Relaxed structures from a DFT study of a single Co adatom at an A step (with a square microfacet) of Co(0001)

They can include metastable forms and reference structures, such as a clean host or a free molecule. Learned potentials proposed many of the starting structures, and made any amorphous part.

A clean slab (Co108, net moment 195.4 μB), relaxed in r2SCAN+rVV10 with the first 54 atoms held:
108
Lattice="7.3917 0 0 0 17.5343 0 0 0 24" pbc="T T F"
Co 0 8.733 2
Co 2.464 8.733 2
Co 4.928 8.733 2
Co 1.232 0.658 2.162
Co 3.696 0.658 2.162
Co 6.16 0.658 2.162
Co 1.232 10.81 2.488
Co 3.696 10.81 2.488
Co 6.16 10.81 2.488
Co 0 2.735 2.65
Co 2.464 2.735 2.65
Co 4.928 2.735 2.65
Co 0 12.887 2.975
Co 2.464 12.887 2.975
Co 4.928 12.887 2.975
Co 1.232 4.813 3.138
Co 3.696 4.813 3.138
Co 6.16 4.813 3.138
Co 1.232 14.965 3.463
Co 3.696 14.965 3.463
Co 6.16 14.965 3.463
Co 0 6.89 3.625
Co 2.464 6.89 3.625
Co 4.928 6.89 3.625
Co 0 17.042 3.95
Co 2.464 17.042 3.95
Co 4.928 17.042 3.95
Co 1.232 8.967 4.113
Co 3.696 8.967 4.113
Co 6.16 8.967 4.113
Co 1.232 1.585 4.438
Co 3.696 1.585 4.438
Co 6.16 1.585 4.438
Co 0 11.045 4.601
Co 2.464 11.045 4.601
Co 4.928 11.045 4.601
Co 0 3.662 4.926
Co 2.464 3.662 4.926
Co 4.928 3.662 4.926
Co 1.232 13.122 5.088
Co 3.696 13.122 5.088
Co 6.16 13.122 5.088
Co 1.232 5.74 5.413
Co 3.696 5.74 5.413
Co 6.16 5.74 5.413
Co 0 15.199 5.576
Co 2.464 15.199 5.576
Co 4.928 15.199 5.576
Co 0 7.817 5.901
Co 2.464 7.817 5.901
Co 4.928 7.817 5.901
Co 1.232 17.277 6.063
Co 3.696 17.277 6.063
Co 6.16 17.277 6.063
Co 1.232 9.875 6.407
Co 3.696 9.875 6.407
Co 6.16 9.875 6.407
Co 0 1.824 6.583
Co 2.464 1.824 6.583
Co 4.928 1.824 6.583
Co 0 11.955 6.92
Co 2.464 11.955 6.92
Co 4.928 11.955 6.92
Co 1.232 3.874 7.092
Co 3.696 3.874 7.092
Co 6.16 3.874 7.092
Co 1.232 14.016 7.418
Co 3.696 14.016 7.418
Co 6.16 14.016 7.418
Co 0 5.955 7.562
Co 2.464 5.955 7.562
Co 4.928 5.955 7.562
Co 0 16.09 7.87
Co 2.464 16.09 7.87
Co 4.928 16.09 7.87
Co 1.232 8.051 8.048
Co 3.696 8.051 8.048
Co 6.16 8.051 8.048
Co 1.232 0.634 8.34
Co 3.696 0.634 8.34
Co 6.16 0.634 8.34
Co 0 10.156 8.534
Co 2.464 10.156 8.534
Co 4.928 10.156 8.534
Co 0 2.719 8.889
Co 2.464 2.719 8.889
Co 4.928 2.719 8.889
Co 1.232 12.197 8.985
Co 3.696 12.197 8.985
Co 6.16 12.197 8.985
Co 1.232 4.797 9.283
Co 3.696 4.797 9.283
Co 6.16 4.797 9.283
Co 0 14.278 9.445
Co 2.464 14.278 9.445
Co 4.928 14.278 9.445
Co 0 6.866 9.757
Co 2.464 6.866 9.757
Co 4.928 6.866 9.757
Co 1.232 16.361 9.903
Co 3.696 16.361 9.903
Co 6.16 16.361 9.903
Co 1.232 8.945 10.172
Co 3.696 8.945 10.172
Co 6.16 8.945 10.172
Co 0 0.892 10.375
Co 2.464 0.892 10.375
Co 4.928 0.892 10.375

A clean slab (Co108, net moment 183.9 μB), relaxed in RPBE with the first 54 atoms held:
108
Lattice="7.5468 0 0 0 17.9022 0 0 0 24.5035" pbc="T T F"
Co 0 8.916 2.042
Co 2.516 8.916 2.042
Co 5.031 8.916 2.042
Co 1.258 0.672 2.208
Co 3.773 0.672 2.208
Co 6.289 0.672 2.208
Co 1.258 11.037 2.54
Co 3.773 11.037 2.54
Co 6.289 11.037 2.54
Co 0 2.793 2.706
Co 2.516 2.793 2.706
Co 5.031 2.793 2.706
Co 0 13.158 3.038
Co 2.516 13.158 3.038
Co 5.031 13.158 3.038
Co 1.258 4.914 3.203
Co 3.773 4.914 3.203
Co 6.289 4.914 3.203
Co 1.258 15.279 3.535
Co 3.773 15.279 3.535
Co 6.289 15.279 3.535
Co 0 7.035 3.701
Co 2.516 7.035 3.701
Co 5.031 7.035 3.701
Co 0 17.4 4.033
Co 2.516 17.4 4.033
Co 5.031 17.4 4.033
Co 1.258 9.155 4.199
Co 3.773 9.155 4.199
Co 6.289 9.155 4.199
Co 1.258 1.618 4.531
Co 3.773 1.618 4.531
Co 6.289 1.618 4.531
Co 0 11.276 4.697
Co 2.516 11.276 4.697
Co 5.031 11.276 4.697
Co 0 3.739 5.029
Co 2.516 3.739 5.029
Co 5.031 3.739 5.029
Co 1.258 13.397 5.195
Co 3.773 13.397 5.195
Co 6.289 13.397 5.195
Co 1.258 5.86 5.527
Co 3.773 5.86 5.527
Co 6.289 5.86 5.527
Co 0 15.518 5.693
Co 2.516 15.518 5.693
Co 5.031 15.518 5.693
Co 0 7.981 6.025
Co 2.516 7.981 6.025
Co 5.031 7.981 6.025
Co 1.258 17.639 6.191
Co 3.773 17.639 6.191
Co 6.289 17.639 6.191
Co 1.258 10.094 6.54
Co 3.773 10.094 6.54
Co 6.289 10.094 6.54
Co 0 1.861 6.705
Co 2.516 1.861 6.705
Co 5.031 1.861 6.705
Co 0 12.218 7.053
Co 2.516 12.218 7.053
Co 5.031 12.218 7.053
Co 1.258 3.95 7.22
Co 3.773 3.95 7.22
Co 6.289 3.95 7.22
Co 1.258 14.328 7.555
Co 3.773 14.328 7.555
Co 6.289 14.328 7.555
Co 0 6.079 7.696
Co 2.516 6.079 7.696
Co 5.031 6.079 7.696
Co 0 16.448 8.025
Co 2.516 16.448 8.025
Co 5.031 16.448 8.025
Co 1.258 8.216 8.183
Co 3.773 8.216 8.183
Co 6.289 8.216 8.183
Co 1.258 0.675 8.505
Co 3.773 0.675 8.505
Co 6.289 0.675 8.505
Co 0 10.373 8.707
Co 2.516 10.373 8.707
Co 5.031 10.373 8.707
Co 0 2.812 9.052
Co 2.516 2.812 9.052
Co 5.031 2.812 9.052
Co 1.258 12.47 9.148
Co 3.773 12.47 9.148
Co 6.289 12.47 9.148
Co 1.258 4.923 9.46
Co 3.773 4.923 9.46
Co 6.289 4.923 9.46
Co 0 14.596 9.631
Co 2.516 14.596 9.631
Co 5.031 14.596 9.631
Co 0 7.031 9.933
Co 2.516 7.031 9.933
Co 5.031 7.031 9.933
Co 1.258 16.706 10.097
Co 3.773 16.706 10.097
Co 6.289 16.706 10.097
Co 1.258 9.13 10.364
Co 3.773 9.13 10.364
Co 6.289 9.13 10.364
Co 0 0.9 10.549
Co 2.516 0.9 10.549
Co 5.031 0.9 10.549
